Relaxed structures: ZnIn4N4S

Biaxial strain was applied to ZnIn4N4S in the (0001) plane. Positive strain is tensile. Indices refer to the conventional cell of the ordered crystal (R3m). The atoms and the rest of the lattice relaxed, so that the only stress is the imposed one.

ZnIn4N4S (R3m), relaxed in BEEF-vdW (VASP):
{"group": "R3m", "cell": {"a": 3.63, "c": 44.871}, "sites": [["In", "3a", 0, 0, 0.202], ["In", "3a", 0, 0, 0.4058], ["In", "3a", 0, 0, 0.6001], ["In", "3a", 0, 0, 0.804], ["N", "3a", 0, 0, 0.1525], ["N", "3a", 0, 0, 0.5506], ["N", "3a", 0, 0, 0.7543], ["N", "3a", 0, 0, 0.9484], ["S", "3a", 0, 0, 0.3493], ["Zn", "3a", 0, 0, 0.9926]]}

ZnIn4N4S (R3m), relaxed in r2SCAN+SOC (our DFT code):
{"group": "R3m", "cell": {"a": 3.575, "c": 44.134}, "sites": [["In", "3a", 0, 0, 0.2021], ["In", "3a", 0, 0, 0.4059], ["In", "3a", 0, 0, 0.6002], ["In", "3a", 0, 0, 0.804], ["N", "3a", 0, 0, 0.1525], ["N", "3a", 0, 0, 0.5505], ["N", "3a", 0, 0, 0.7544], ["N", "3a", 0, 0, 0.9484], ["S", "3a", 0, 0, 0.3492], ["Zn", "3a", 0, 0, 0.9925]]}

ZnIn4N4S (R3m), -2% biaxial strain in the (0001) plane, relaxed in r2SCAN (our DFT code):
{"group": "R3m", "cell": {"a": 3.504, "c": 44.742}, "sites": [["In", "3a", 0, 0, 0.2017], ["In", "3a", 0, 0, 0.4054], ["In", "3a", 0, 0, 0.5998], ["In", "3a", 0, 0, 0.8036], ["N", "3a", 0, 0, 0.1529], ["N", "3a", 0, 0, 0.551], ["N", "3a", 0, 0, 0.7547], ["N", "3a", 0, 0, 0.9488], ["S", "3a", 0, 0, 0.3496], ["Zn", "3a", 0, 0, 0.9921]]}

ZnIn4N4S (R3m), -2% biaxial strain in the (0001) plane, relaxed in PBEsol (our DFT code):
{"group": "R3m", "cell": {"a": 3.493, "c": 44.639}, "sites": [["In", "3a", 0, 0, 0.2016], ["In", "3a", 0, 0, 0.4053], ["In", "3a", 0, 0, 0.5998], ["In", "3a", 0, 0, 0.8035], ["N", "3a", 0, 0, 0.1529], ["N", "3a", 0, 0, 0.551], ["N", "3a", 0, 0, 0.7547], ["N", "3a", 0, 0, 0.949], ["S", "3a", 0, 0, 0.3496], ["Zn", "3a", 0, 0, 0.9922]]}

ZnIn4N4S (R3m), -2% biaxial strain in the (0001) plane, relaxed in r2SCAN+SOC (our DFT code):
{"group": "R3m", "cell": {"a": 3.504, "c": 44.737}, "sites": [["In", "3a", 0, 0, 0.2016], ["In", "3a", 0, 0, 0.4054], ["In", "3a", 0, 0, 0.5998], ["In", "3a", 0, 0, 0.8036], ["N", "3a", 0, 0, 0.1529], ["N", "3a", 0, 0, 0.551], ["N", "3a", 0, 0, 0.7547], ["N", "3a", 0, 0, 0.9488], ["S", "3a", 0, 0, 0.3496], ["Zn", "3a", 0, 0, 0.9921]]}

ZnIn4N4S (R3m), -1% biaxial strain in the (0001) plane, relaxed in r2SCAN (our DFT code):
{"group": "R3m", "cell": {"a": 3.54, "c": 44.441}, "sites": [["In", "3a", 0, 0, 0.2019], ["In", "3a", 0, 0, 0.4056], ["In", "3a", 0, 0, 0.6], ["In", "3a", 0, 0, 0.8038], ["N", "3a", 0, 0, 0.1527], ["N", "3a", 0, 0, 0.5508], ["N", "3a", 0, 0, 0.7545], ["N", "3a", 0, 0, 0.9486], ["S", "3a", 0, 0, 0.3494], ["Zn", "3a", 0, 0, 0.9923]]}

ZnIn4N4S (R3m), -1% biaxial strain in the (0001) plane, relaxed in PBEsol (our DFT code):
{"group": "R3m", "cell": {"a": 3.529, "c": 44.321}, "sites": [["In", "3a", 0, 0, 0.1963], ["In", "3a", 0, 0, 0.4], ["In", "3a", 0, 0, 0.5945], ["In", "3a", 0, 0, 0.7981], ["N", "3a", 0, 0, 0.0513], ["N", "3a", 0, 0, 0.2455], ["N", "3a", 0, 0, 0.4492], ["N", "3a", 0, 0, 0.8473], ["S", "3a", 0, 0, 0.6507], ["Zn", "3a", 0, 0, 0.0076]]}

ZnIn4N4S (R3m), -1% biaxial strain in the (0001) plane, relaxed in r2SCAN+SOC (our DFT code):
{"group": "R3m", "cell": {"a": 3.539, "c": 44.436}, "sites": [["In", "3a", 0, 0, 0.2019], ["In", "3a", 0, 0, 0.4056], ["In", "3a", 0, 0, 0.6], ["In", "3a", 0, 0, 0.8038], ["N", "3a", 0, 0, 0.1527], ["N", "3a", 0, 0, 0.5508], ["N", "3a", 0, 0, 0.7545], ["N", "3a", 0, 0, 0.9486], ["S", "3a", 0, 0, 0.3494], ["Zn", "3a", 0, 0, 0.9923]]}

ZnIn4N4S (R3m), +1% biaxial strain in the (0001) plane, relaxed in r2SCAN (our DFT code):
{"group": "R3m", "cell": {"a": 3.612, "c": 43.852}, "sites": [["In", "3a", 0, 0, 0.1958], ["In", "3a", 0, 0, 0.3996], ["In", "3a", 0, 0, 0.5939], ["In", "3a", 0, 0, 0.7977], ["N", "3a", 0, 0, 0.0519], ["N", "3a", 0, 0, 0.2458], ["N", "3a", 0, 0, 0.4497], ["N", "3a", 0, 0, 0.8477], ["S", "3a", 0, 0, 0.6511], ["Zn", "3a", 0, 0, 0.0074]]}

ZnIn4N4S (R3m), +1% biaxial strain in the (0001) plane, relaxed in PBEsol (our DFT code):
{"group": "R3m", "cell": {"a": 3.6, "c": 43.727}, "sites": [["In", "3a", 0, 0, 0.1958], ["In", "3a", 0, 0, 0.3996], ["In", "3a", 0, 0, 0.594], ["In", "3a", 0, 0, 0.7977], ["N", "3a", 0, 0, 0.0517], ["N", "3a", 0, 0, 0.2459], ["N", "3a", 0, 0, 0.4496], ["N", "3a", 0, 0, 0.8477], ["S", "3a", 0, 0, 0.6512], ["Zn", "3a", 0, 0, 0.0073]]}

ZnIn4N4S (R3m), +1% biaxial strain in the (0001) plane, relaxed in r2SCAN+SOC (our DFT code):
{"group": "R3m", "cell": {"a": 3.611, "c": 43.846}, "sites": [["In", "3a", 0, 0, 0.2023], ["In", "3a", 0, 0, 0.4061], ["In", "3a", 0, 0, 0.6004], ["In", "3a", 0, 0, 0.8042], ["N", "3a", 0, 0, 0.1523], ["N", "3a", 0, 0, 0.5503], ["N", "3a", 0, 0, 0.7542], ["N", "3a", 0, 0, 0.9481], ["S", "3a", 0, 0, 0.3489], ["Zn", "3a", 0, 0, 0.9926]]}

ZnIn4N4S (R3m), +2% biaxial strain in the (0001) plane, relaxed in r2SCAN (our DFT code):
{"group": "R3m", "cell": {"a": 3.648, "c": 43.575}, "sites": [["In", "3a", 0, 0, 0.1955], ["In", "3a", 0, 0, 0.3995], ["In", "3a", 0, 0, 0.5937], ["In", "3a", 0, 0, 0.7975], ["N", "3a", 0, 0, 0.0521], ["N", "3a", 0, 0, 0.246], ["N", "3a", 0, 0, 0.4499], ["N", "3a", 0, 0, 0.8479], ["S", "3a", 0, 0, 0.6513], ["Zn", "3a", 0, 0, 0.0072]]}

ZnIn4N4S (R3m), +2% biaxial strain in the (0001) plane, relaxed in PBEsol (our DFT code):
{"group": "R3m", "cell": {"a": 3.636, "c": 43.441}, "sites": [["In", "3a", 0, 0, 0.1956], ["In", "3a", 0, 0, 0.3994], ["In", "3a", 0, 0, 0.5937], ["In", "3a", 0, 0, 0.7975], ["N", "3a", 0, 0, 0.0519], ["N", "3a", 0, 0, 0.246], ["N", "3a", 0, 0, 0.4498], ["N", "3a", 0, 0, 0.8479], ["S", "3a", 0, 0, 0.6514], ["Zn", "3a", 0, 0, 0.0071]]}

ZnIn4N4S (R3m), +2% biaxial strain in the (0001) plane, relaxed in BEEF-vdW (VASP):
{"group": "R3m", "cell": {"a": 3.703, "c": 44.358}, "sites": [["In", "3a", 0, 0, 0.2023], ["In", "3a", 0, 0, 0.4062], ["In", "3a", 0, 0, 0.6004], ["In", "3a", 0, 0, 0.8043], ["N", "3a", 0, 0, 0.1521], ["N", "3a", 0, 0, 0.5502], ["N", "3a", 0, 0, 0.754], ["N", "3a", 0, 0, 0.9481], ["S", "3a", 0, 0, 0.3488], ["Zn", "3a", 0, 0, 0.993]]}

ZnIn4N4S (R3m), +2% biaxial strain in the (0001) plane, relaxed in r2SCAN+SOC (our DFT code):
{"group": "R3m", "cell": {"a": 3.647, "c": 43.568}, "sites": [["In", "3a", 0, 0, 0.2025], ["In", "3a", 0, 0, 0.4064], ["In", "3a", 0, 0, 0.6005], ["In", "3a", 0, 0, 0.8045], ["N", "3a", 0, 0, 0.1521], ["N", "3a", 0, 0, 0.5501], ["N", "3a", 0, 0, 0.754], ["N", "3a", 0, 0, 0.9479], ["S", "3a", 0, 0, 0.3487], ["Zn", "3a", 0, 0, 0.9928]]}

ZnIn4N4S (R3m), +2% biaxial strain in the (0001) plane, other dimensions held, relaxed in r2SCAN (our DFT code):
{"group": "R3m", "cell": {"a": 3.648, "c": 44.14}, "sites": [["In", "3a", 0, 0, 0.1957], ["In", "3a", 0, 0, 0.3996], ["In", "3a", 0, 0, 0.5938], ["In", "3a", 0, 0, 0.7977], ["N", "3a", 0, 0, 0.0519], ["N", "3a", 0, 0, 0.2458], ["N", "3a", 0, 0, 0.4497], ["N", "3a", 0, 0, 0.8477], ["S", "3a", 0, 0, 0.6512], ["Zn", "3a", 0, 0, 0.0074]]}

ZnIn4N4S (R3m), +2% biaxial strain in the (0001) plane, other dimensions held, relaxed in PBEsol (our DFT code):
{"group": "R3m", "cell": {"a": 3.636, "c": 44.019}, "sites": [["In", "3a", 0, 0, 0.1958], ["In", "3a", 0, 0, 0.3996], ["In", "3a", 0, 0, 0.5939], ["In", "3a", 0, 0, 0.7977], ["N", "3a", 0, 0, 0.0517], ["N", "3a", 0, 0, 0.2459], ["N", "3a", 0, 0, 0.4496], ["N", "3a", 0, 0, 0.8477], ["S", "3a", 0, 0, 0.6513], ["Zn", "3a", 0, 0, 0.0073]]}

ZnIn4N4S (R3m), +2% biaxial strain in the (0001) plane, other dimensions held, relaxed in r2SCAN+SOC (our DFT code):
{"group": "R3m", "cell": {"a": 3.647, "c": 44.134}, "sites": [["In", "3a", 0, 0, 0.2023], ["In", "3a", 0, 0, 0.4062], ["In", "3a", 0, 0, 0.6003], ["In", "3a", 0, 0, 0.8043], ["N", "3a", 0, 0, 0.1523], ["N", "3a", 0, 0, 0.5503], ["N", "3a", 0, 0, 0.7542], ["N", "3a", 0, 0, 0.9481], ["S", "3a", 0, 0, 0.3488], ["Zn", "3a", 0, 0, 0.9926]]}
